Relaxed structures from a DFT study of atomic H adsorbed on AlN(0001), with NH2 on three in four of the top Al atoms and NH3 on the rest

They can include metastable forms and reference structures, such as a clean host or a free molecule. Learned potentials proposed many of the starting structures, and made any amorphous part.

A slab (Al48H37N60, net moment 1 μB), relaxed in r2SCAN+rVV10 with the first 57 atoms held:
145
Lattice="10.7517 0 0 -5.3759 9.3113 0 0 0 29" pbc="T T F"
H 1.787 0.009 5
H -0.886 1.552 5
H 1.786 3.095 5
H 7.163 3.113 5
H 4.49 4.656 5
H 1.787 6.216 5
H 7.163 6.199 5
H -0.885 7.759 5
H 1.787 9.303 5
N 7.169 0.002 6.022
N 4.48 1.552 6.023
N 9.854 1.552 6.022
N 1.793 3.106 6.022
N 7.169 3.103 6.022
N -0.896 4.656 6.023
N 4.478 4.656 6.022
N -3.583 6.209 6.023
N 1.793 6.206 6.022
N -0.897 7.76 6.023
N 4.48 7.759 6.023
N -3.583 9.31 6.023
Al 3.621 0.063 6.587
Al 0.896 1.552 6.617
Al 6.199 1.552 6.587
Al 3.62 3.041 6.587
Al -1.755 3.167 6.587
Al 0.823 4.656 6.587
Al 6.272 4.656 6.617
Al -1.755 6.144 6.587
Al 3.62 6.271 6.587
Al 0.896 7.76 6.617
Al 6.199 7.759 6.587
Al 3.621 9.248 6.587
N 3.584 0 8.482
N 8.96 0 8.482
N 0.896 1.552 8.482
N 6.272 1.552 8.482
N -1.792 3.104 8.482
N 3.584 3.104 8.482
N 0.896 4.656 8.482
N 6.272 4.656 8.482
N -1.792 6.207 8.482
N 3.584 6.207 8.482
N -4.48 7.759 8.482
N 0.896 7.759 8.482
Al 1.792 0 9.07
Al 7.168 0 9.07
Al -0.896 1.552 9.07
Al 4.48 1.552 9.07
Al 1.792 3.104 9.07
Al 7.168 3.104 9.07
Al -0.896 4.656 9.07
Al 4.48 4.656 9.07
Al -3.584 6.207 9.07
Al 1.792 6.207 9.07
Al -0.896 7.759 9.07
Al 4.48 7.759 9.07
N 1.79 0.005 10.962
N -0.892 1.554 10.964
N 4.476 1.554 10.97
N 1.788 3.099 10.962
N 7.166 3.111 10.966
N -0.895 4.655 10.979
N 4.485 4.654 10.966
N 1.793 6.209 10.96
N 7.167 6.201 10.965
N -0.893 7.759 10.96
N 4.483 7.757 10.972
N 1.789 9.309 10.971
Al 8.966 0.004 11.541
Al 6.269 1.561 11.543
Al 0.896 1.553 11.577
Al 3.575 3.11 11.559
Al 8.956 3.098 11.559
Al 0.906 4.655 11.555
Al 6.27 4.657 11.581
Al -1.795 6.214 11.556
Al 3.583 6.199 11.555
Al -4.467 7.759 11.552
Al 0.892 7.75 11.556
Al -1.795 9.307 11.55
N 6.268 1.557 13.444
N 0.908 4.667 13.45
N -4.463 7.757 13.445
N 0.895 7.756 13.449
N -1.792 9.307 13.443
N 3.587 9.31 13.443
N 0.89 1.551 13.468
N 3.568 3.106 13.455
N 8.956 3.099 13.464
N 6.269 4.656 13.478
N -1.788 6.219 13.458
N 3.585 6.203 13.453
Al -0.89 4.658 13.941
Al 1.796 9.308 13.944
Al 4.47 1.554 13.959
Al 4.494 7.752 13.95
Al 1.794 0.005 14.058
Al 9.857 1.546 14.084
Al 1.772 3.107 14.083
Al 7.169 3.108 14.079
Al 4.475 4.648 14.079
Al -3.581 6.204 14.075
Al 1.799 6.219 14.066
Al -0.893 7.772 14.064
N 1.866 0.111 15.924
N 7.078 0.117 15.89
N 9.853 1.407 15.946
N 4.333 1.607 15.911
N 7.121 2.932 15.944
N 1.606 3.157 15.921
N 4.454 4.509 15.933
N -0.845 4.745 15.897
N 7.074 6.202 15.942
N 1.696 6.273 15.932
N 4.575 7.785 15.899
N -0.81 7.969 15.923
H 3.41 1.163 16.13
H 7.044 1.155 16.102
H 0 5.3 16.141
H 0.805 8.95 16.131
H 4.348 2.599 16.188
H 5.444 7.285 16.173
H 4.619 8.78 16.198
H 1.045 0.567 16.305
H 6.274 3.338 16.338
H -0.714 3.824 16.31
H 3.552 4.296 16.342
H -1.685 5.188 16.266
H 3.78 7.312 16.322
H -1.57 8.49 16.342
H -0.16 1.979 16.351
H 1.567 4.028 16.426
H 6.923 5.309 16.394
H 1.352 7.074 16.439
H -3.477 8.538 16.417
H 2.445 9.023 16.446
H 5.024 1.123 16.467
H 9.011 1.604 16.468
H 1.936 2.439 16.547
H 7.887 3.263 16.514
H 4.925 5.172 16.534
H 2.397 5.827 16.507
H -2.997 6.706 16.498
H -0.618 7.201 16.551

A slab (Al48H36N60), relaxed in r2SCAN+rVV10 with the first 57 atoms held:
144
Lattice="10.7517 0 0 -5.3759 9.3113 0 0 0 29" pbc="T T F"
H 1.787 0.009 5
H -0.886 1.552 5
H 1.786 3.095 5
H 7.163 3.113 5
H 4.49 4.656 5
H 1.787 6.216 5
H 7.163 6.199 5
H -0.885 7.759 5
H 1.787 9.303 5
N 7.169 0.002 6.022
N 4.48 1.552 6.023
N 9.854 1.552 6.022
N 1.793 3.106 6.022
N 7.169 3.103 6.022
N -0.896 4.656 6.023
N 4.478 4.656 6.022
N -3.583 6.209 6.023
N 1.793 6.206 6.022
N -0.897 7.76 6.023
N 4.48 7.759 6.023
N -3.583 9.31 6.023
Al 3.621 0.063 6.587
Al 0.896 1.552 6.617
Al 6.199 1.552 6.587
Al 3.62 3.041 6.587
Al -1.755 3.167 6.587
Al 0.823 4.656 6.587
Al 6.272 4.656 6.617
Al -1.755 6.144 6.587
Al 3.62 6.271 6.587
Al 0.896 7.76 6.617
Al 6.199 7.759 6.587
Al 3.621 9.248 6.587
N 3.584 0 8.482
N 8.96 0 8.482
N 0.896 1.552 8.482
N 6.272 1.552 8.482
N -1.792 3.104 8.482
N 3.584 3.104 8.482
N 0.896 4.656 8.482
N 6.272 4.656 8.482
N -1.792 6.207 8.482
N 3.584 6.207 8.482
N -4.48 7.759 8.482
N 0.896 7.759 8.482
Al 1.792 0 9.07
Al 7.168 0 9.07
Al -0.896 1.552 9.07
Al 4.48 1.552 9.07
Al 1.792 3.104 9.07
Al 7.168 3.104 9.07
Al -0.896 4.656 9.07
Al 4.48 4.656 9.07
Al -3.584 6.207 9.07
Al 1.792 6.207 9.07
Al -0.896 7.759 9.07
Al 4.48 7.759 9.07
N 1.794 0.006 10.949
N -0.892 1.547 10.949
N 1.785 3.102 10.949
N 7.169 3.11 10.949
N 4.484 4.651 10.949
N 1.793 6.214 10.949
N 7.161 6.206 10.949
N -0.892 7.754 10.949
N 1.785 9.31 10.949
N 4.479 1.552 10.959
N -0.896 4.655 10.959
N 4.479 7.759 10.959
Al 8.95 0.003 11.562
Al 0.895 1.552 11.581
Al 6.279 1.558 11.563
Al 3.574 3.107 11.562
Al 8.961 3.094 11.562
Al 0.903 4.662 11.562
Al 6.271 4.656 11.582
Al -1.802 6.211 11.562
Al 3.585 6.198 11.562
Al -4.473 7.766 11.562
Al 0.896 7.759 11.581
Al -1.791 9.302 11.562
N 6.278 1.571 13.445
N -1.78 3.087 13.444
N 3.561 3.1 13.444
N 0.903 4.675 13.444
N -1.814 6.204 13.443
N 3.596 6.19 13.444
N -4.473 7.779 13.444
N -1.78 9.294 13.444
N 3.561 9.307 13.444
N 0.894 1.552 13.459
N 6.27 4.656 13.459
N 0.895 7.759 13.459
Al 4.478 1.552 13.961
Al -0.897 4.655 13.96
Al 4.479 7.759 13.96
Al 1.808 0.016 14.08
Al 7.144 0.007 14.081
Al 9.858 1.528 14.08
Al 1.768 3.111 14.08
Al 7.184 3.119 14.081
Al 4.483 4.632 14.081
Al 1.809 6.222 14.08
Al 7.145 6.215 14.08
Al -0.893 7.736 14.08
N 6.949 0.056 15.924
N 1.944 0.162 15.923
N 9.917 1.338 15.923
N 4.475 1.552 15.889
N 1.573 3.162 15.923
N 7.325 3.264 15.924
N 4.541 4.442 15.924
N -0.898 4.657 15.888
N 6.949 6.262 15.923
N 1.943 6.371 15.923
N -0.839 7.544 15.923
N 4.478 7.76 15.887
H 5.242 0.938 16.199
H 3.559 1.194 16.196
H 4.623 2.524 16.198
H -0.128 4.047 16.197
H -1.812 4.295 16.195
H -0.755 5.63 16.195
H 5.247 7.149 16.196
H 3.564 7.4 16.195
H 4.623 8.732 16.195
H 1.086 0.323 16.435
H 7.198 0.892 16.432
H 9.072 1.141 16.438
H -0.268 2.003 16.434
H 1.871 2.345 16.441
H 7.924 2.629 16.429
H 6.468 3.414 16.441
H 1.824 3.999 16.427
H 3.695 4.249 16.438
H 5.112 5.104 16.434
H 7.244 5.44 16.436
H 2.534 5.739 16.442
H 1.083 6.535 16.432
H -3.553 7.095 16.435
H -1.689 7.346 16.429
H -0.278 8.21 16.44
H 1.868 8.548 16.44
H -2.838 8.839 16.437
